Relaxed surfaces of Rb2SnMgS2Se2 (P-421m)

Miller indices refer to the conventional cell with roughly a = 8.2 Å, c = 6.8 Å. A slab's termination, or an adsorbate's site, needn't be the most stable one. Unless it was free, the lattice is the bulk crystal's, which may come from another functional.

A (110) slab (4 Mg, 8 Rb, 8 S, 8 Se and 4 Sn atoms), relaxed in r2SCAN+rVV10:
32
Lattice="6.7544 0 0 0 11.5164 0 0 0 27.4164" pbc="T T F"
Rb 1.399 5.712 8.238
Rb 5.255 11.484 8.222
Se 3.461 2.898 8.867
S 0.067 8.647 8.978
Mg 1.667 2.807 10.838
Sn 5.08 2.928 10.841
Se 3.302 6.736 10.763
Mg 5.126 8.589 10.823
Sn 1.665 8.689 10.806
Se 3.355 10.566 10.81
S 6.655 1.082 10.865
S 6.737 4.672 10.906
S 0.075 8.654 12.631
Se 3.425 2.891 12.763
Rb 1.662 0.009 13.727
Rb 5.102 0.008 13.701
Rb 1.662 5.767 13.689
Rb 5.102 5.766 13.715
Se 3.425 8.649 14.653
S 0.075 2.895 14.786
S 6.737 10.431 16.511
Mg 5.126 2.831 16.594
Sn 1.665 2.931 16.611
Se 3.355 4.808 16.607
S 6.655 6.84 16.552
Mg 1.667 8.565 16.579
Sn 5.08 8.686 16.575
Se 3.302 0.978 16.654
S 0.067 2.889 18.438
Se 3.461 8.656 18.549
Rb 5.255 5.726 19.195
Rb 1.399 11.471 19.178

A (100) slab (4 Mg, 8 Rb, 8 S, 8 Se and 4 Sn atoms), relaxed in r2SCAN+rVV10:
32
Lattice="6.7544 0 0 0 8.1433 0 0 0 30.8368" pbc="T T F"
Se 3.315 2.681 7.917
S 0.07 5.457 8.112
Sn 1.668 4.065 9.242
Mg 5.117 4.058 9.233
Rb 1.666 8.135 9.406
Rb 5.096 8.133 9.377
S 0.065 2.74 10.519
Se 3.342 5.429 10.619
Se 3.423 1.344 12.059
S 6.689 6.878 12.136
Rb 1.65 4.076 13.328
Rb 5.106 4.074 13.331
Mg 1.634 0.004 13.447
Sn 5.087 0.001 13.437
S 6.679 1.306 14.711
Se 3.429 6.766 14.782
Se 3.326 2.694 16.055
S 0.075 5.378 16.126
Sn 1.668 4.073 17.4
Mg 5.12 4.076 17.39
Rb 1.649 0.003 17.506
Rb 5.105 0.005 17.509
S 0.066 2.806 18.701
Se 3.331 5.416 18.778
Se 3.413 1.357 20.218
S 6.69 6.811 20.317
Rb 5.089 4.063 21.431
Rb 1.658 4.061 21.46
Mg 1.637 8.13 21.603
Sn 5.087 8.137 21.595
S 6.685 1.385 22.725
Se 3.439 6.752 22.92

A (112) slab (8 Mg, 16 Rb, 16 S, 16 Se and 8 Sn atoms), relaxed in r2SCAN+rVV10 with the first 24 atoms held:
64
Lattice="11.5164 0 0 0 13.351 0 0 0 27.5214" pbc="T T F"
S 1.06 9.282 12.243
S 4.698 9.282 12.243
Se 0.954 2.621 12.267
Se 4.804 2.621 12.267
Rb 0 6 12.338
Rb 5.758 6 12.338
Rb 0 12.636 12.271
Rb 5.758 12.636 12.271
Se 8.637 1.004 13.315
S 8.637 7.784 13.285
Mg 2.879 10.143 13.711
Sn 8.637 10.163 13.745
Mg 2.879 3.525 13.81
Sn 8.637 3.506 13.776
Se 2.879 12.708 14.28
S 2.879 5.956 14.358
S 6.818 4.315 15.156
S 10.456 4.315 15.156
Rb 0 7.669 15.184
Rb 5.758 7.669 15.184
Se 6.713 11.005 15.18
Se 10.562 11.005 15.18
Rb 0 1.033 15.251
Rb 5.758 1.033 15.251
Se 2.879 10.091 8.416
S 2.879 1.749 8.56
Sn 8.637 12.806 8.664
Mg 2.879 12.655 8.795
Rb 0.168 3.967 9.058
Rb 5.591 3.967 9.058
Se 7.417 7.178 9.094
Se 9.858 7.178 9.094
Rb 6.085 10.269 9.171
Rb 11.189 10.269 9.171
S 6.811 0.799 9.485
S 10.463 0.799 9.485
Se 2.879 6.297 10.086
Sn 2.879 8.695 10.731
Mg 8.637 1.791 10.86
Sn 2.879 1.614 10.988
Mg 8.637 8.364 10.986
S 2.879 12.57 11.115
Se 8.637 4.338 11.371
S 8.637 10.824 11.357
Se 2.879 9.372 16.317
S 2.879 2.942 16.359
Mg 8.637 5.4 16.361
Sn 2.879 11.839 16.654
Mg 8.637 11.929 16.676
Sn 2.879 5.5 16.786
S 8.637 0.977 17.263
Se 8.637 7.699 17.393
Mg 2.879 1.112 17.876
Se 0.818 6.105 17.991
Se 4.94 6.105 17.991
S 1.071 12.891 17.968
S 4.687 12.891 17.968
Rb 6.298 3.22 18.343
Rb 10.977 3.22 18.343
Rb 5.813 9.43 18.556
Rb 11.462 9.43 18.556
Se 8.637 5.777 18.892
S 8.637 11.13 18.991
Sn 8.637 0.099 19.557

A (111) slab (6 Mg, 12 Rb, 12 S, 12 Se and 6 Sn atoms), relaxed in r2SCAN+rVV10 with the first 16 atoms held:
48
Lattice="10.5799 0 0 4.3121 9.6613 0 0 0 28.3127" pbc="T T F"
Se 3.092 0.868 12.332
Se 9.499 7.3 12.332
S 5.233 6.827 13.212
Rb 5.215 3.383 13.43
Rb 12.661 8.214 13.43
Sn 10.468 3.359 13.467
Mg 7.309 8.174 13.492
Se 12.578 4.728 13.852
S 10.437 1.171 14.505
S 8.457 4.223 14.505
Se 6.171 0.572 15.305
Mg 8.36 1.992 15.609
Sn 5.201 6.806 15.634
Rb 3.009 1.952 15.671
Rb 10.455 6.783 15.671
S 7.213 8.111 15.981
Se 9.437 1.232 7.931
Se 8.105 3.285 7.931
Rb 2.281 1.553 8.635
Rb 9.793 6.28 8.635
S 9.471 9.576 8.854
Mg 7.204 1.242 9.128
Se 6.296 7.516 9.234
Sn 4.33 6.241 9.753
S 4.161 3.948 10.235
S 12.747 7.021 10.235
Se 10.488 3.372 10.921
Rb 10.453 0.081 11.161
Rb 7.468 4.682 11.161
Mg 12.6 4.742 11.309
Sn 9.484 9.585 11.257
S 7.174 1.222 11.624
Se 5.182 4.49 16.69
Se 13.658 7.733 16.69
S 11.485 4.019 17.478
Rb 0.841 0.467 17.845
Sn 6.175 0.574 17.83
Mg 2.963 5.354 17.785
Rb 8.216 5.408 17.845
Se 8.258 1.926 18.329
S 4.14 1.432 18.831
S 10.442 8.028 18.831
Mg 8.187 8.743 19.458
Sn 11.423 3.979 19.92
Se 6.219 7.467 19.972
S 2.838 5.273 20.244
Rb 5.763 4.055 20.261
Rb 13.498 8.441 20.261

A (112) slab (8 Mg, 16 Rb, 16 S, 16 Se and 8 Sn atoms), relaxed in r2SCAN+rVV10 with the first 26 atoms held:
64
Lattice="11.5164 0 0 0 13.351 0 0 0 27.983" pbc="T T F"
Se 8.637 4.324 11.829
S 8.637 10.923 11.906
Se 0.954 2.621 12.729
Se 4.804 2.621 12.729
S 1.06 9.282 12.705
S 4.698 9.282 12.705
Rb 0 12.636 12.732
Rb 5.758 12.636 12.732
Rb 0 6 12.799
Rb 5.758 6 12.799
S 8.637 7.784 13.747
Se 8.637 1.004 13.776
Sn 8.637 3.506 14.238
Mg 2.879 10.143 14.173
Sn 8.637 10.163 14.207
Mg 2.879 3.525 14.272
Se 2.879 12.708 14.742
S 2.879 5.956 14.819
S 6.818 4.315 15.618
S 10.456 4.315 15.618
Rb 0 7.669 15.645
Rb 5.758 7.669 15.645
Se 6.713 11.005 15.642
Se 10.562 11.005 15.642
Rb 0 1.033 15.712
Rb 5.758 1.033 15.712
Se 8.637 11.437 7.329
Se 2.879 10.089 8.88
Sn 8.637 13.242 8.878
S 2.879 1.75 9.019
Mg 2.879 12.643 9.242
Rb 0.237 4.097 9.49
Rb 5.521 4.097 9.49
Rb 6.15 10.294 9.503
Rb 11.124 10.294 9.503
Se 7.419 7.185 9.622
Se 9.856 7.185 9.622
S 6.787 0.896 9.91
S 10.487 0.896 9.91
Se 2.879 6.306 10.56
Sn 2.879 8.718 11.187
Sn 2.879 1.617 11.444
Mg 8.637 1.821 11.371
Mg 8.637 8.451 11.467
S 2.879 12.577 11.566
Mg 8.637 5.713 16.524
S 2.879 2.916 16.808
Se 2.879 9.372 16.782
Sn 2.879 11.837 17.119
Mg 8.637 11.865 17.159
Sn 2.879 5.463 17.253
S 8.637 0.957 17.694
Se 8.637 7.675 17.867
Mg 2.879 1.1 18.348
S 1.067 12.903 18.43
S 4.691 12.903 18.43
Se 0.809 6.064 18.454
Se 4.949 6.064 18.454
Rb 6.26 3.137 18.675
Rb 11.015 3.137 18.675
Rb 5.923 9.385 18.936
Rb 11.352 9.385 18.936
S 8.637 11.172 19.512
Sn 8.637 0.143 20.013

A (102) slab (8 Mg, 16 Rb, 16 S, 16 Se and 8 Sn atoms), relaxed in r2SCAN+rVV10 with the first 24 atoms held:
64
Lattice="8.1433 0 0 0 17.6316 0 0 0 27.9343" pbc="T T F"
Rb 0 4.543 11.663
Mg 4.072 4.55 11.681
S 6.857 7.721 12.055
Se 1.361 16.511 12.188
Se 5.433 15.232 12.627
S 2.785 6.39 12.76
Mg 0 9.561 13.134
Sn 0 0.774 13.204
Rb 4.072 0.782 13.223
Rb 4.072 9.568 13.151
S 5.358 4.014 13.745
Se 2.711 12.717 13.669
S 1.286 2.575 14.189
Se 6.782 11.503 14.265
Rb 0 5.807 14.711
Sn 4.072 5.815 14.73
Rb 0 14.653 14.783
Mg 4.072 14.66 14.8
S 6.857 0.199 15.175
Se 1.361 8.989 15.308
Se 5.433 7.709 15.746
S 2.785 16.5 15.879
Mg 0 2.039 16.254
Rb 4.072 2.046 16.271
Rb 1.084 12.142 7.782
Se 6.734 9.848 8.149
Rb 7.737 3.217 8.371
Sn 3.094 4.495 8.503
Se 1.069 6.591 8.739
S 0.296 15.264 8.705
S 6.422 14.549 8.872
Mg 5.673 12.1 9.068
S 3.517 13.335 9.419
Se 5.32 5.293 9.538
Rb 3.504 16.682 9.569
Rb 3.997 8.33 9.818
Sn 8.01 8.476 10.026
Se 2.58 2.771 10.408
Mg 7.389 16.34 10.655
Se 6.673 1.192 11.107
S 1.377 10.056 11.094
S 5.8 11.355 11.311
Rb 0.352 13.14 11.373
Sn 4.265 13.141 11.724
Sn 0.194 11.08 16.211
Rb 4.424 11.081 16.562
S 1.728 12.865 16.623
Se 2.602 5.397 16.828
S 5.448 14.164 16.84
Mg 3.317 7.88 17.28
Se 6.651 3.818 17.526
Sn 3.939 15.745 17.908
Rb 8.069 15.89 18.117
Se 1.248 1.295 18.396
Rb 7.576 7.538 18.365
S 7.588 10.886 18.515
Mg 1.601 12.12 18.866
S 2.351 9.671 19.062
Se 5.141 -0.002 19.195
S 4.368 8.956 19.23
Sn 7.166 2.094 19.431
Rb 3.665 3.372 19.564
Se 2.662 14.373 19.786
Rb 5.155 12.078 20.153

A (102) slab (12 Mg, 24 Rb, 24 S, 24 Se and 12 Sn atoms), relaxed in r2SCAN+rVV10 with the first 24 atoms held:
96
Lattice="8.1433 0 0 0 17.6316 0 0 0 34.1735" pbc="T T F"
Rb 0 14.653 14.783
Mg 4.072 14.66 14.8
S 6.857 0.199 15.175
Se 1.361 8.989 15.308
Se 5.433 7.709 15.746
S 2.785 16.5 15.879
Mg 0 2.039 16.254
Rb 4.072 2.046 16.271
Sn 0 10.884 16.323
Rb 4.072 10.892 16.343
Se 2.711 5.195 16.789
S 5.358 14.123 16.865
S 1.286 12.685 17.309
Se 6.782 3.981 17.385
Rb 0 15.916 17.831
Sn 4.072 15.925 17.85
Rb 0 7.131 17.903
Mg 4.072 7.138 17.92
S 6.857 10.308 18.294
Se 1.361 1.467 18.427
Se 5.433 0.187 18.866
S 2.785 8.978 18.999
Mg 0 12.148 19.373
Rb 4.072 12.155 19.39
Rb 1.083 12.224 7.752
Se 6.742 9.939 8.056
Rb 7.649 3.181 8.339
Sn 3.003 4.496 8.466
Se 1.038 6.652 8.644
S 0.259 15.294 8.705
S 6.389 14.563 8.845
Mg 5.66 12.121 9.071
Se 5.225 5.261 9.522
S 3.493 13.341 9.476
Rb 3.405 16.666 9.598
Rb 4.016 8.352 9.721
Sn 8.037 8.583 9.914
Se 2.44 2.79 10.381
Mg 7.345 16.345 10.663
S 1.427 10.1 11.024
Se 6.614 1.198 11.072
S 5.787 11.324 11.306
Rb 0.363 13.146 11.38
Rb 8.026 4.73 11.531
Mg 3.973 4.505 11.674
Sn 4.335 13.152 11.742
S 6.823 7.874 11.899
Se 1.269 16.482 12.282
Se 5.469 15.295 12.533
S 2.726 6.368 12.773
Rb 3.932 0.814 13.109
Rb 4.024 9.395 13.146
Mg 0.018 9.608 13.076
Sn 8.066 0.818 13.177
S 5.322 4.003 13.716
Se 2.774 12.728 13.679
S 1.195 2.627 14.125
Se 6.832 11.524 14.286
Sn 4.051 5.813 14.721
Rb 8.12 5.815 14.687
Rb 4.048 3.361 19.487
Sn 8.122 3.364 19.453
Se 2.76 15.284 19.888
S 5.267 6.549 20.048
S 1.251 5.173 20.457
Se 6.845 14.08 20.495
Sn 3.994 8.359 20.996
Rb 8.096 17.413 21.028
Rb 8.004 8.362 21.065
Mg 4.09 17.2 21.098
S 6.798 2.808 21.4
Se 1.397 11.514 21.641
Se 5.34 10.326 21.892
S 2.752 1.303 22.274
Sn 0.264 13.656 22.431
Mg 8.045 4.672 22.499
Rb 3.954 4.446 22.642
Rb 4.435 13.662 22.794
S 1.716 15.484 22.867
Se 2.542 7.978 23.101
S 5.499 16.708 23.149
Mg 3.273 10.463 23.51
Se 6.512 6.386 23.793
Sn 3.965 0.594 24.26
Rb 8.088 0.824 24.452
Rb 7.477 10.142 24.575
Se 1.154 3.916 24.652
S 7.565 13.467 24.698
Mg 1.588 14.687 25.103
S 2.317 12.245 25.328
Se 5.11 2.525 25.529
S 4.331 11.514 25.469
Sn 7.074 4.68 25.707
Rb 3.577 5.995 25.835
Se 2.67 16.869 26.117
Rb 5.155 14.584 26.422
